Relaxed point defects in Al2SnO4 (Ama2)

Each is one defect in a periodic cell, named by the atoms that it adds and removes. Nearby atoms may have rearranged, and its site needn't be the most stable one. Unless it was free, the lattice is the bulk crystal's, which may come from another functional.

One O vacancy (Al16O31Sn8, charge +2), loosely relaxed in r2SCAN:
55
Lattice="8.3105 0 -5.0355 -8.3105 0 -5.0355 0 9.4036 -5.0355" pbc="T T T"
Sn -2.094 8.883 -12.685
Al 0.415 6.288 -12.573
O -0.072 4.714 -12.019
O 2.071 6.42 -11.918
O -3.592 7.561 -11.821
O -0.55 7.558 -11.821
Al 0.966 2.64 -10.216
Sn -2.122 4.304 -10.218
Sn 2.108 5.253 -10.226
Al -3.681 7.776 -10.054
Al -0.425 7.8 -10.071
Al 4.474 7.847 -10.09
O 0.008 9.402 -9.57
O -4.058 9.392 -9.543
O 2.192 1.756 -9.38
O -2.045 7.645 -9.364
O 6.119 7.655 -9.388
O -3.621 2.878 -9.305
O -0.442 3.003 -9.292
O -4.688 6.526 -9.311
O 0.599 6.529 -9.334
O 3.559 6.512 -9.325
Sn 2.095 0.521 -7.646
Al -3.727 3.114 -7.567
Al -4.586 6.293 -7.573
Al 0.494 6.269 -7.589
Al 3.716 6.316 -7.552
Sn -2.053 8.906 -7.644
Al -0.416 3.112 -7.536
Al 4.589 3.094 -7.549
O 4.146 4.703 -7.096
O -4.159 4.704 -6.971
O 0.081 4.686 -6.99
O -2.072 2.985 -6.878
O 6.211 2.97 -6.855
O 2.095 6.443 -6.857
O -4.662 1.844 -6.773
O 0.55 1.846 -6.779
O 3.591 1.847 -6.781
O -0.674 7.332 -6.795
O -3.651 7.565 -6.779
Sn -2.103 4.148 -5.183
Sn 2.127 5.094 -5.195
Al -0.968 6.764 -5.182
Al -4.476 1.56 -5.049
Al 0.429 1.606 -5.03
Al 3.678 1.633 -5.014
O 4.05 0.013 -4.51
O 2.047 1.773 -4.316
O -3.56 2.894 -4.284
O -0.601 2.871 -4.293
O 0.438 6.39 -4.258
Sn 2.055 0.496 -2.605
Al -0.496 3.133 -2.547
O 0.668 2.066 -1.755

One O vacancy (Al16O31Sn8, charge +1, atomic moments summing to 0.5 μB), loosely relaxed in r2SCAN:
55
Lattice="8.3105 0 -5.0355 -8.3105 0 -5.0355 0 9.4036 -5.0355" pbc="T T T"
Sn -2.094 8.89 -12.756
Al 0.421 6.343 -12.646
O -0.101 4.795 -12.049
O 2.066 6.463 -11.966
O -3.501 7.469 -11.889
O -0.515 7.63 -11.88
Sn 2.148 5.213 -10.328
Al 0.932 2.645 -10.143
Sn -2.172 4.265 -10.127
Al -3.65 7.673 -10.121
Al -0.397 7.826 -10.126
Al 4.515 7.819 -10.131
O -4.15 9.239 -9.607
O 6.184 7.699 -9.477
O 4.051 9.366 -9.533
O 2.102 1.65 -9.359
O -4.618 6.415 -9.36
O 3.608 6.464 -9.378
O 0.674 6.591 -9.417
O -2.014 7.616 -9.424
O -3.626 2.84 -9.194
O -0.487 3 -9.229
Al 0.595 6.358 -7.673
Sn -2.039 8.905 -7.725
Al -4.602 6.285 -7.618
Al 3.758 6.257 -7.607
Sn 2.04 0.533 -7.547
Al 4.575 3.038 -7.516
Al -0.427 3.202 -7.468
Al -3.735 3.121 -7.449
O 4.045 4.634 -7.064
O 0.292 4.736 -7.122
O -4.32 4.692 -6.923
O 2.17 6.533 -6.889
O -0.572 7.437 -6.898
O 6.196 2.972 -6.775
O -2.073 3.169 -6.795
O -3.634 7.533 -6.825
O -4.677 1.81 -6.724
O 3.566 1.826 -6.688
O 0.522 1.904 -6.725
Sn 2.093 5.061 -5.307
Al -0.923 6.754 -5.312
Al -4.546 1.436 -5.006
Al 0.408 1.648 -4.977
Sn -2.172 4.289 -4.978
Al 3.676 1.602 -4.931
O -0.041 0.031 -4.532
O 2.035 1.749 -4.26
O 0.49 6.475 -4.323
O -3.634 2.654 -4.181
O -0.57 2.925 -4.242
Sn 1.994 0.524 -2.524
Al -0.527 3.199 -2.508
O 0.642 2.132 -1.706

One Al vacancy (Al15O32Sn8, charge -3), loosely relaxed in r2SCAN:
55
Lattice="8.3105 0 -5.0355 -8.3105 0 -5.0355 0 9.4036 -5.0355" pbc="T T T"
O -0.097 9.181 -14.106
Sn -1.932 9.017 -12.824
Al 0.478 6.265 -12.607
O 0.233 4.63 -12.065
O 2.071 6.471 -11.872
O -3.577 7.437 -11.837
O -0.59 7.407 -11.813
Sn 1.956 5.028 -10.252
Sn -2.138 4.294 -10.115
Al -3.652 7.737 -10.128
Al -0.482 7.754 -10.095
Al 4.617 7.774 -10.092
O -3.89 9.389 -9.66
O 6.227 7.557 -9.383
O 2.201 1.691 -9.342
O -3.615 2.812 -9.25
O -0.614 3.296 -9.274
O 0.521 6.546 -9.274
O -4.754 6.621 -9.311
O 3.562 6.593 -9.348
O -2.065 7.555 -9.317
Sn 1.662 0.406 -7.931
Sn -2.181 9.023 -7.761
Al 4.583 3.107 -7.555
Al -0.434 3.235 -7.571
Al -4.636 6.347 -7.576
Al 3.672 6.329 -7.623
Al -3.707 3.124 -7.527
Al 0.449 6.381 -7.518
O 3.924 4.668 -7.219
O -4.225 4.726 -7.145
O 6.246 3.175 -6.914
O 0.086 4.784 -6.908
O 0.474 1.931 -6.791
O -2.07 3.09 -6.825
O 2.079 6.52 -6.841
O -3.602 7.549 -6.808
O 3.747 1.85 -6.739
O -4.667 1.907 -6.714
O -0.499 7.641 -6.737
Sn 2.092 5.104 -5.257
Al 3.744 1.548 -5.046
Al -4.539 1.563 -4.972
Al 0.456 1.595 -5.038
Sn -2.037 4.225 -5.044
Al -0.438 7.753 -4.981
O -0.146 0.003 -4.707
O 4.357 0.002 -4.583
O 2.101 1.604 -4.373
O -3.5 2.816 -4.255
O -0.501 2.909 -4.278
O 0.54 6.439 -4.287
Al -0.395 3.065 -2.472
Sn 2.024 0.557 -2.431
O 0.458 1.676 -2.017

One Al vacancy (Al15O32Sn8, charge -2, atomic moments summing to 0.7 μB), loosely relaxed in r2SCAN:
55
Lattice="8.3105 0 -5.0355 -8.3105 0 -5.0355 0 9.4036 -5.0355" pbc="T T T"
O 0.113 9.158 -14.009
Sn -1.995 8.937 -12.713
Al 0.46 6.231 -12.592
O 0.2 4.601 -12.05
O 2.053 6.514 -11.866
O -3.551 7.442 -11.825
O -0.612 7.383 -11.802
Sn -2.111 4.277 -10.15
Sn 1.984 5.053 -10.23
Al -3.677 7.733 -10.098
Al -0.486 7.744 -10.085
Al 4.646 7.781 -10.086
O -4.03 9.367 -9.658
O 2.224 1.868 -9.408
O 6.286 7.67 -9.391
O -3.642 2.826 -9.301
O -0.615 3.248 -9.277
O -4.755 6.588 -9.3
O 3.624 6.577 -9.33
O -2.076 7.591 -9.306
O 0.531 6.567 -9.249
Sn 1.653 0.696 -7.989
Sn -2.129 8.99 -7.688
Al -3.727 3.126 -7.568
Al 4.573 3.059 -7.572
Al -0.474 3.275 -7.576
Al -4.646 6.333 -7.561
Al 3.701 6.298 -7.606
Al 0.473 6.395 -7.494
O 3.965 4.635 -7.21
O -4.284 4.703 -7.129
O 6.223 3.068 -6.891
O 0.056 4.805 -6.904
O 3.62 1.803 -6.801
O -4.655 1.872 -6.77
O 0.478 1.956 -6.801
O -2.095 3.102 -6.838
O 2.109 6.491 -6.825
O -3.586 7.523 -6.798
O -0.448 7.681 -6.699
Sn 2.098 5.082 -5.227
Al 3.718 1.549 -5.069
Sn -2.056 4.241 -5.051
Al -4.512 1.575 -5.035
Al 0.431 1.611 -5.019
Al -0.353 7.782 -4.936
O -0.141 0.003 -4.773
O 4.315 0.002 -4.609
O 2.083 1.608 -4.399
O -3.476 2.79 -4.27
O -0.521 2.923 -4.284
O 0.541 6.407 -4.27
Sn 2.031 0.516 -2.491
Al -0.412 3.026 -2.468
O 0.45 1.622 -2.062

One Sn vacancy (Al16O32Sn7, charge -2), loosely relaxed in r2SCAN:
55
Lattice="8.3105 0 -5.0355 -8.3105 0 -5.0355 0 9.4036 -5.0355" pbc="T T T"
O -0.291 9.401 -14.649
Sn -1.971 9.029 -12.872
Al 0.478 6.373 -12.664
O 0.185 4.73 -12.175
O 2.075 6.586 -11.926
O -3.601 7.534 -11.893
O -0.551 7.558 -11.87
Sn 2.077 5.14 -10.321
Al -3.652 7.769 -10.167
Al -0.451 7.777 -10.118
Al 4.601 7.778 -10.118
Sn -2.115 4.159 -10.021
Al 0.449 1.541 -9.926
O -3.87 9.398 -9.614
O -0.069 9.363 -9.55
O 2.075 1.619 -9.461
O 4.222 9.364 -9.548
O 0.553 6.53 -9.372
O 3.597 6.532 -9.372
O -4.716 6.596 -9.373
O -2.061 7.554 -9.404
O 6.21 7.551 -9.405
O -3.625 2.792 -9.208
O -0.576 2.837 -9.231
Sn -2.186 9.034 -7.834
Al 0.448 6.327 -7.625
Al 3.7 6.327 -7.625
Al -4.638 6.372 -7.627
Al -3.765 3.132 -7.481
Al -0.432 3.109 -7.477
Al 4.583 3.108 -7.477
O -4.343 4.73 -7.137
O 0.089 4.721 -7.086
O 4.057 4.719 -7.089
O 2.074 6.493 -6.916
O -0.56 7.536 -6.857
O -2.116 3.139 -6.828
O 6.268 3.143 -6.829
O -3.608 7.559 -6.835
O 3.771 1.85 -6.683
O -4.658 1.857 -6.678
O 0.382 1.85 -6.684
Sn 2.078 5.154 -5.265
Al -0.509 7.772 -5.13
Al 0.458 1.537 -5.018
Al 3.696 1.538 -5.017
Sn -2.046 4.156 -4.984
Al -4.609 1.539 -4.89
O 0.557 6.598 -4.339
O 2.077 1.674 -4.246
O -3.584 2.834 -4.194
O -0.533 2.792 -4.175
Sn 2.076 0.551 -2.44
Al -0.394 3.133 -2.448
O 0.499 1.86 -1.642

One interstitial O atom (Al16O33Sn8, charge -2), loosely relaxed in r2SCAN:
57
Lattice="8.3105 0 -5.0355 -8.3105 0 -5.0355 0 9.4036 -5.0355" pbc="T T T"
Al 0.32 6.354 -12.774
Sn -2.168 9.021 -12.745
O 1.906 6.232 -11.967
O -0.55 7.603 -11.869
O -3.608 7.584 -11.805
O 0.396 3.7 -10.859
Al 0.467 1.898 -10.152
Sn 2.011 4.971 -10.195
Al -0.472 7.74 -10.121
Al -3.739 7.846 -10.064
Al 4.706 7.854 -10.119
Sn -1.87 4.124 -10.005
O 0.274 0.15 -9.642
O 6.385 7.831 -9.468
O -0.057 9.316 -9.511
O -2.104 7.679 -9.402
O 2.089 1.935 -9.304
O 0.486 6.489 -9.344
O -4.729 6.61 -9.286
O 3.77 6.679 -9.275
O -3.662 2.867 -9.189
O -0.791 2.53 -9.025
O 7.745 4.902 -7.881
Sn 1.911 0.495 -7.757
Sn -1.966 9.022 -7.752
Al 0.448 6.273 -7.595
Al 3.737 6.332 -7.589
Al -3.721 3.154 -7.456
Al -4.699 6.333 -7.525
Al -0.534 3.025 -7.378
Al 4.618 3.126 -7.392
O -4.222 4.748 -7.079
O 0.015 4.659 -7.131
O 4.139 4.748 -6.996
O 2.083 6.437 -6.907
O -0.478 7.61 -6.851
O -3.686 7.595 -6.815
O 3.584 1.889 -6.693
O -4.763 1.952 -6.671
O 6.252 2.938 -6.705
O -2.14 2.983 -6.675
O 0.509 1.804 -6.645
Sn 2.143 5.217 -5.166
Al -0.288 8 -5.123
Al 3.728 1.611 -4.969
Al 0.434 1.523 -4.904
Al -4.579 1.708 -4.931
Sn -1.96 4.286 -4.864
O -4.19 0.054 -4.58
O 4.343 0.056 -4.507
O 0.704 6.769 -4.379
O 2.089 1.607 -4.269
O -0.576 2.735 -4.163
O -3.548 2.869 -4.097
Sn 2.099 0.427 -2.495
Al -0.39 3.19 -2.394
O 0.443 1.579 -1.894

One interstitial O atom (Al16O33Sn8, charge -1, atomic moments summing to 0.8 μB), loosely relaxed in r2SCAN:
57
Lattice="8.3105 0 -5.0355 -8.3105 0 -5.0355 0 9.4036 -5.0355" pbc="T T T"
Al 0.296 6.421 -12.808
Sn -2.199 9.037 -12.784
O 1.898 6.366 -11.989
O -3.603 7.551 -11.86
O -0.554 7.668 -11.898
O 0.712 3.708 -10.889
Sn 2.068 5.133 -10.339
Al -0.459 7.753 -10.151
Al 0.527 1.917 -10.12
Al -3.715 7.782 -10.101
Al 4.689 7.802 -10.146
Sn -2.039 4.124 -9.94
O 0.255 0.174 -9.6
O -4.155 9.385 -9.612
O 6.364 7.811 -9.491
O -0.105 9.336 -9.504
O 4.287 9.388 -9.524
O 0.556 6.495 -9.394
O -2.079 7.63 -9.43
O -4.699 6.527 -9.326
O 3.699 6.558 -9.346
O 2.129 1.914 -9.246
O -0.743 2.64 -9.065
O -3.695 2.855 -9.131
O 7.782 4.933 -7.802
Sn -1.956 9.046 -7.823
Sn 1.881 0.488 -7.702
Al -4.707 6.331 -7.574
Al 0.46 6.307 -7.622
Al 3.74 6.285 -7.606
Al -3.79 3.148 -7.384
Al -0.536 3.08 -7.387
Al 4.656 3.082 -7.381
O 0.033 4.704 -7.114
O 4.15 4.705 -7.03
O -4.477 4.701 -6.947
O 2.097 6.43 -6.94
O -0.452 7.654 -6.887
O -3.67 7.525 -6.831
O 3.625 1.865 -6.653
O 6.298 2.973 -6.656
O -2.162 3.082 -6.701
O 0.477 1.839 -6.634
O -4.76 1.89 -6.627
Sn 2.064 5.195 -5.215
Al -0.304 8.033 -5.148
Al 0.421 1.541 -4.892
Al -4.554 1.635 -4.891
Al 3.71 1.568 -4.934
Sn -1.948 4.277 -4.808
O 0.691 6.783 -4.417
O 2.072 1.592 -4.242
O -3.515 2.814 -4.087
O -0.55 2.773 -4.127
Sn 2.06 0.412 -2.46
Al -0.331 3.226 -2.351
O 0.408 1.586 -1.85

One interstitial Al atom (Al17O32Sn8, charge +3), loosely relaxed in r2SCAN:
57
Lattice="8.3105 0 -5.0355 -8.3105 0 -5.0355 0 9.4036 -5.0355" pbc="T T T"
Al 0.552 6.244 -12.656
Sn -1.977 8.875 -12.608
O 2.078 6.503 -11.778
O -0.571 7.327 -11.792
O -3.601 7.627 -11.814
Al -0.383 7.786 -10.08
Al 4.537 7.788 -10.08
Al -3.717 7.893 -10.063
Al 0.485 1.689 -10.02
Sn -2.14 4.229 -10.028
Sn 2.075 5.278 -10
O 0.052 0.077 -9.581
O 0.452 9.31 -9.646
O 3.697 9.308 -9.649
O -2.029 7.86 -9.412
O 6.183 7.857 -9.413
O 2.076 1.86 -9.276
O -3.45 2.629 -9.261
O -0.526 2.935 -9.252
O -4.692 6.615 -9.33
O 0.531 6.544 -9.223
O 3.624 6.543 -9.225
Sn 2.077 9.224 -8.107
Sn 2.08 0.451 -7.703
Al -3.622 3.036 -7.567
Al -4.708 6.245 -7.624
Sn -2.182 8.879 -7.567
Al -6.232 3.149 -7.471
Al -0.382 3.159 -7.499
Al 4.534 3.16 -7.497
O -7.692 4.417 -7.526
O -4.773 4.418 -7.529
Al 0.407 6.329 -7.473
Al 3.747 6.332 -7.474
O 0.078 4.729 -6.925
O 4.075 4.731 -6.925
O 2.077 6.543 -6.881
O -2.073 3.164 -6.825
O 6.225 3.168 -6.825
O -3.586 7.325 -6.756
O -0.555 7.626 -6.778
O 0.565 1.89 -6.721
O 3.587 1.891 -6.72
O -4.861 2.075 -6.725
Sn 2.078 5.168 -5.26
Al 0.502 1.628 -5.004
Al 3.651 1.625 -5.003
Al -4.642 1.688 -4.982
Sn -2.017 4.227 -4.995
Al -0.439 7.893 -5.027
O -4.209 0.077 -4.546
O 0.535 6.615 -4.291
O -0.706 2.631 -4.224
O -3.634 2.937 -4.214
O 2.076 2.035 -4.063
Al -0.536 3.038 -2.53
O 0.705 2.074 -1.692

One interstitial Al atom (Al17O32Sn8, charge +4, atomic moments summing to 0.8 μB), loosely relaxed in r2SCAN:
57
Lattice="8.3105 0 -5.0355 -8.3105 0 -5.0355 0 9.4036 -5.0355" pbc="T T T"
Al 0.561 6.236 -12.704
Sn -1.959 8.9 -12.674
O -0.542 7.347 -11.86
O -3.57 7.584 -11.861
O 2.077 6.494 -11.821
Sn 2.077 5.23 -10.082
Al -0.378 7.772 -10.132
Al 4.531 7.772 -10.132
Al -3.7 7.882 -10.12
Al 0.488 1.675 -9.977
Sn -2.093 4.202 -9.922
O 0.011 0.059 -9.591
O 0.463 9.276 -9.607
O 3.689 9.275 -9.609
O -2.024 7.837 -9.459
O 6.177 7.838 -9.46
O -4.735 6.582 -9.408
O 0.512 6.486 -9.288
O 3.642 6.486 -9.288
O 2.077 1.818 -9.227
O -3.413 2.591 -9.212
O -0.481 2.955 -9.176
Sn 2.077 9.232 -8.036
Al -4.718 6.236 -7.669
Sn 2.077 0.438 -7.634
O -7.688 4.413 -7.583
O -4.78 4.413 -7.587
Sn -2.198 8.9 -7.639
Al -6.234 3.143 -7.451
Al -3.595 3.054 -7.532
Al 0.405 6.343 -7.542
Al 3.749 6.342 -7.542
Al -0.315 3.178 -7.418
Al 4.469 3.176 -7.419
O 0.348 4.724 -6.852
O 3.804 4.722 -6.854
O 2.077 6.676 -6.944
O -2.031 3.282 -6.8
O 6.184 3.281 -6.801
O -3.614 7.347 -6.825
O -0.586 7.586 -6.825
O 0.567 1.867 -6.655
O 3.586 1.866 -6.656
O -4.836 2.117 -6.673
Sn 2.077 5.328 -5.371
Al -0.456 7.883 -5.084
Al 0.488 1.605 -4.94
Al 3.665 1.604 -4.94
Al -4.645 1.674 -4.943
Sn -2.065 4.201 -4.886
O -4.169 0.058 -4.557
O 0.577 6.582 -4.372
O -0.744 2.592 -4.176
O -3.677 2.953 -4.141
O 2.077 2.075 -4.044
Al -0.562 3.053 -2.496
O 0.679 2.116 -1.637

One interstitial Al atom (Al17O32Sn8, charge +2, atomic moments summing to 0.5 μB), loosely relaxed in r2SCAN:
57
Lattice="8.3105 0 -5.0355 -8.3105 0 -5.0355 0 9.4036 -5.0355" pbc="T T T"
Al 0.564 6.225 -12.67
Sn -1.956 8.877 -12.601
O 2.087 6.491 -11.782
O -0.558 7.307 -11.804
O -3.574 7.626 -11.799
Al -0.358 7.75 -10.095
Al 4.545 7.806 -10.098
Al 0.472 1.693 -10.038
Sn -2.082 4.194 -9.984
Sn 2.158 5.251 -10.02
Al -3.692 7.888 -10.049
O 0.526 9.251 -9.685
O 0.005 0.085 -9.616
O 3.734 9.334 -9.635
O 6.183 7.84 -9.411
O -1.995 7.865 -9.413
O 2.068 1.822 -9.291
O -4.66 6.61 -9.323
O -3.434 2.637 -9.233
O -0.504 2.924 -9.205
O 0.56 6.525 -9.232
O 3.568 6.655 -9.184
Sn 2.1 9.202 -8.113
Sn 2.077 0.463 -7.687
O -7.7 4.413 -7.554
O -4.851 4.394 -7.64
Al -4.69 6.225 -7.617
Sn -2.164 8.926 -7.587
Al -6.264 3.126 -7.493
Al -3.625 3.086 -7.538
Al 4.552 3.158 -7.468
Al 0.42 6.324 -7.486
Al 3.738 6.357 -7.452
Al -0.386 3.146 -7.437
O 4.061 4.742 -6.965
O 0.123 4.726 -6.938
O -2.064 3.141 -6.816
O 6.226 3.142 -6.77
O 2.074 6.556 -6.85
O -3.619 7.411 -6.787
O -0.569 7.605 -6.791
O 0.592 1.864 -6.712
O 3.586 1.897 -6.695
O -4.86 2.104 -6.708
Sn 2.05 5.149 -5.244
Al 0.494 1.592 -4.991
Al -4.637 1.685 -4.979
Al 3.663 1.655 -4.977
Sn -2.286 4.42 -5.028
Al -0.441 7.887 -5.045
O -4.169 0.079 -4.549
O 0.558 6.642 -4.294
O -0.74 2.48 -4.216
O -3.661 2.91 -4.165
O 2.081 2.019 -4.065
Al -0.585 3.065 -2.612
O 0.663 2.111 -1.694

One interstitial Sn atom (Al16O32Sn9, charge +4), loosely relaxed in r2SCAN:
57
Lattice="8.3105 0 -5.0355 -8.3105 0 -5.0355 0 9.4036 -5.0355" pbc="T T T"
O 0.399 9.26 -14.638
Sn 2.069 9.244 -13.12
Sn -2.151 8.914 -12.649
Al 0.425 6.308 -12.533
O 0.336 4.671 -11.918
O 2.068 6.61 -11.874
O -0.607 7.553 -11.86
O -3.607 7.441 -11.82
Sn 2.067 5.246 -10.287
Al 0.435 1.544 -10.098
Al -3.758 7.753 -10.081
Al -0.454 7.896 -10.125
Al 4.589 7.897 -10.125
Sn -2.045 4.23 -10.045
O -4.575 9.259 -9.603
O 0.543 6.618 -9.386
O 3.593 6.618 -9.386
O -2.114 7.831 -9.424
O 6.25 7.83 -9.424
O 2.067 1.902 -9.263
O -0.686 2.642 -9.294
O -3.678 2.972 -9.277
O -4.699 6.483 -9.259
Sn 2.067 3.42 -7.781
Al 0.479 6.334 -7.657
Al 3.655 6.334 -7.658
Al -0.685 3.015 -7.586
Al 4.82 3.017 -7.587
Sn -2.024 8.914 -7.613
Al -3.897 3.144 -7.515
O 0.267 4.547 -7.458
O 3.866 4.546 -7.46
Al -4.599 6.307 -7.498
O -4.51 4.67 -6.885
O 2.067 6.41 -6.855
O -4.731 1.784 -6.776
O 0.626 2.109 -6.806
O 3.508 2.111 -6.807
O -2.221 3.174 -6.841
O 6.356 3.175 -6.842
O -0.569 7.44 -6.784
O -3.568 7.552 -6.824
Al -4.612 1.543 -5.062
Al 0.479 1.709 -5.046
Al 3.655 1.709 -5.047
Sn -2.13 4.231 -5.011
Sn 2.068 5.238 -5.041
Al -0.417 7.753 -5.046
O 0.029 0.093 -4.66
O 4.102 0.092 -4.66
O 2.067 1.865 -4.297
O -3.491 2.642 -4.26
O -0.497 2.975 -4.243
O 0.523 6.483 -4.223
Sn 2.069 0.399 -2.759
Al -0.278 3.145 -2.48
O 0.557 1.787 -1.74

One interstitial Sn atom (Al16O32Sn9, charge +2), loosely relaxed in r2SCAN:
57
Lattice="8.3105 0 -5.0355 -8.3105 0 -5.0355 0 9.4036 -5.0355" pbc="T T T"
Al 0.71 6.323 -12.604
O 0.254 4.673 -12.201
O 2.243 6.462 -11.825
O -0.481 7.407 -11.836
Sn 2.081 5.115 -10.19
Al 0.409 1.579 -10.083
Sn -2.075 4.16 -10.052
Al -3.726 7.743 -10.092
Al -0.437 7.747 -10.091
Al 4.605 7.769 -10.105
O -0.342 0.052 -9.614
O -4.179 9.334 -9.588
O 0.013 9.339 -9.581
O 2.035 1.59 -9.396
O -2.082 7.619 -9.43
O -3.597 2.822 -9.272
O -0.563 2.813 -9.272
O -4.672 6.466 -9.3
O 0.504 6.466 -9.301
O 3.526 6.646 -9.299
O 6.226 7.558 -9.297
Sn -2.077 0.097 -8.167
Sn -2.082 8.975 -7.768
Sn 2.149 0.43 -7.619
Al 4.569 3.104 -7.592
Sn 6.221 6.063 -7.57
Al -4.476 6.269 -7.555
Al 0.308 6.266 -7.557
Al 3.425 6.327 -7.581
Al -3.739 3.06 -7.517
Al -0.425 3.056 -7.518
O 3.932 4.689 -7.21
O -4.065 4.674 -7.018
O -0.109 4.672 -7.022
O -2.082 2.852 -6.868
O 6.234 3.075 -6.873
O -4.731 1.799 -6.795
O 0.57 1.801 -6.79
O 3.635 1.83 -6.786
O 1.9 6.449 -6.787
O 4.629 7.397 -6.804
O -3.54 7.556 -6.795
O -0.624 7.554 -6.793
Sn -2.079 4.152 -5.193
Sn 2.056 5.121 -5.14
Al -0.463 7.76 -5.066
Al -4.615 1.53 -5.05
Al 0.455 1.534 -5.044
Al 3.744 1.588 -5.048
O 4.499 0.062 -4.583
O 2.118 1.591 -4.362
O -3.626 2.786 -4.289
O -0.524 2.799 -4.283
O 0.61 6.626 -4.258
Sn 2.004 0.426 -2.591
Al -0.408 3.105 -2.547
O 0.514 1.815 -1.752

One interstitial Sn atom (Al16O32Sn9, charge +3, atomic moments summing to 0.9 μB), loosely relaxed in r2SCAN:
57
Lattice="8.3105 0 -5.0355 -8.3105 0 -5.0355 0 9.4036 -5.0355" pbc="T T T"
O 0.364 9.289 -14.633
Sn 2.069 9.295 -13.136
Sn -2.156 8.943 -12.674
Al 0.425 6.316 -12.558
O 0.257 4.684 -11.988
O 2.068 6.601 -11.895
O -0.602 7.559 -11.864
O -3.634 7.528 -11.834
Sn 2.069 5.272 -10.273
Al 0.444 1.577 -10.092
Sn -2.061 4.228 -10.099
Al -3.761 7.775 -10.09
Al -0.47 7.87 -10.125
Al 4.605 7.869 -10.124
O -4.54 9.289 -9.6
O 0.533 6.611 -9.372
O 3.604 6.609 -9.37
O -2.124 7.791 -9.418
O 6.259 7.792 -9.417
O 2.067 1.86 -9.273
O -0.667 2.688 -9.297
O -3.671 2.939 -9.283
O -4.715 6.51 -9.285
Sn 2.066 3.418 -7.671
Al -0.715 3.04 -7.58
Al 4.848 3.041 -7.579
Al 0.433 6.318 -7.638
Al 3.703 6.317 -7.636
Sn -2.02 8.941 -7.639
Al -3.891 3.127 -7.531
Al -4.6 6.316 -7.523
O -0.015 4.639 -7.333
O 4.153 4.641 -7.325
O -4.434 4.684 -6.955
O 2.068 6.363 -6.891
O -4.763 1.795 -6.779
O 0.546 2.058 -6.803
O 3.588 2.057 -6.803
O -2.255 3.06 -6.816
O 6.388 3.057 -6.816
O -0.542 7.526 -6.798
O -3.573 7.558 -6.828
Al -4.62 1.577 -5.057
Al 0.451 1.67 -5.054
Al 3.683 1.669 -5.055
Sn -2.116 4.228 -5.061
Sn 2.068 5.228 -5.064
Al -0.415 7.776 -5.054
O -0.019 0.067 -4.615
O 4.154 0.067 -4.615
O 2.067 1.797 -4.345
O -3.51 2.689 -4.261
O -0.505 2.94 -4.247
O 0.54 6.511 -4.249
Sn 2.068 0.395 -2.737
Al -0.285 3.127 -2.494
O 0.588 1.795 -1.743

One interstitial Sn atom (Al16O32Sn9, charge +1, atomic moments summing to 0.6 μB), loosely relaxed in r2SCAN:
57
Lattice="8.3105 0 -5.0355 -8.3105 0 -5.0355 0 9.4036 -5.0355" pbc="T T T"
Sn -2.079 9.334 -13.177
Al 0.67 6.35 -12.684
O 0.234 4.697 -12.236
O 2.205 6.486 -11.898
O -0.474 7.459 -11.889
Sn 2.109 5.099 -10.283
Al 4.614 7.764 -10.155
Al -3.728 7.748 -10.137
Al -0.435 7.751 -10.137
Al 0.426 1.577 -10.049
Sn -2.079 4.28 -9.802
O -0.268 0.029 -9.61
O -4.151 9.335 -9.594
O -0.014 9.338 -9.59
O -2.081 7.624 -9.475
O 2.059 1.596 -9.362
O -4.65 6.453 -9.353
O 0.486 6.455 -9.354
O 3.519 6.627 -9.38
O 6.229 7.595 -9.409
O -3.667 2.835 -9.247
O -0.495 2.831 -9.246
Sn -2.081 8.962 -7.801
Al 3.473 6.35 -7.655
Sn 2.115 0.448 -7.581
Al -4.507 6.263 -7.606
Al 0.342 6.262 -7.607
Al -3.733 3.071 -7.495
Al -0.43 3.07 -7.494
Al 4.583 3.097 -7.528
Sn 6.225 5.797 -7.314
O 3.93 4.701 -7.217
O -4.189 4.664 -6.996
O 0.02 4.665 -6.998
O 1.941 6.479 -6.862
O 4.622 7.45 -6.854
O -3.554 7.543 -6.854
O -0.608 7.544 -6.852
O -4.722 1.81 -6.752
O 3.609 1.839 -6.753
O -2.082 2.875 -6.842
O 6.232 3.087 -6.806
O 0.56 1.811 -6.749
Sn 2.035 5.102 -5.24
Sn -2.081 4.186 -5.128
Al -0.466 7.763 -5.117
Al -4.593 1.54 -5.009
Al 0.433 1.542 -5.006
Al 3.726 1.579 -5.014
O 4.419 0.03 -4.576
O 2.092 1.595 -4.327
O 0.627 6.623 -4.341
O -3.611 2.789 -4.232
O -0.545 2.796 -4.229
Sn 2.036 0.445 -2.548
Al -0.428 3.099 -2.489
O 0.542 1.835 -1.717

O in place of one Al atom (Al15O33Sn8, charge +1), loosely relaxed in r2SCAN:
56
Lattice="8.3105 0 -5.0355 -8.3105 0 -5.0355 0 9.4036 -5.0355" pbc="T T T"
O 0.495 9.203 -14.324
Sn -2.158 9.013 -12.593
Al 0.262 6.249 -12.45
O -0.624 4.769 -11.987
O 1.938 6.209 -11.839
O -3.538 7.512 -11.719
O -0.565 7.611 -11.733
Sn -2.135 4.021 -10.571
Sn 2.075 5.156 -9.997
Al -3.702 7.761 -9.977
Al 4.644 7.815 -10.012
Al -0.459 7.862 -9.989
O 2.017 1.567 -9.391
O -3.612 2.963 -9.445
O -0.707 3.675 -9.337
O -2.072 7.517 -9.265
O 6.314 7.799 -9.33
O 3.735 6.512 -9.19
O -4.765 6.552 -9.242
O 0.608 6.662 -9.211
Al 4.617 2.995 -7.698
Al -3.716 3.108 -7.63
Al -0.494 3.294 -7.635
Sn -2.128 8.907 -7.611
Sn 1.944 0.451 -7.472
Al 3.859 6.235 -7.451
Al -4.699 6.27 -7.494
Al 0.52 6.349 -7.472
O -4.173 4.681 -7.09
O 6.238 2.641 -7.016
O -4.628 1.786 -6.89
O 3.555 1.911 -6.861
O 0.458 1.959 -6.911
O -2.096 3.023 -6.933
O 4.619 4.659 -6.889
O -0.067 4.814 -6.853
O 2.199 6.203 -6.829
O -3.687 7.492 -6.71
O -0.401 7.629 -6.679
Sn -2.086 4.414 -5.343
O -7.418 0.931 -5.083
Al -4.58 1.529 -5.149
Al 3.7 1.6 -5.121
Al 0.34 1.703 -5.131
Sn 1.992 5.088 -5.008
Al -0.364 7.751 -4.947
O -0.244 0.142 -4.6
O 4.285 0.063 -4.589
O 2.037 1.651 -4.584
O -4.039 0.001 -4.544
O -3.792 2.902 -4.376
O -0.598 3.045 -4.428
O 0.462 6.418 -4.136
Sn 1.909 0.608 -2.654
Al -0.465 3.119 -2.672
O 0.868 2.246 -2.164
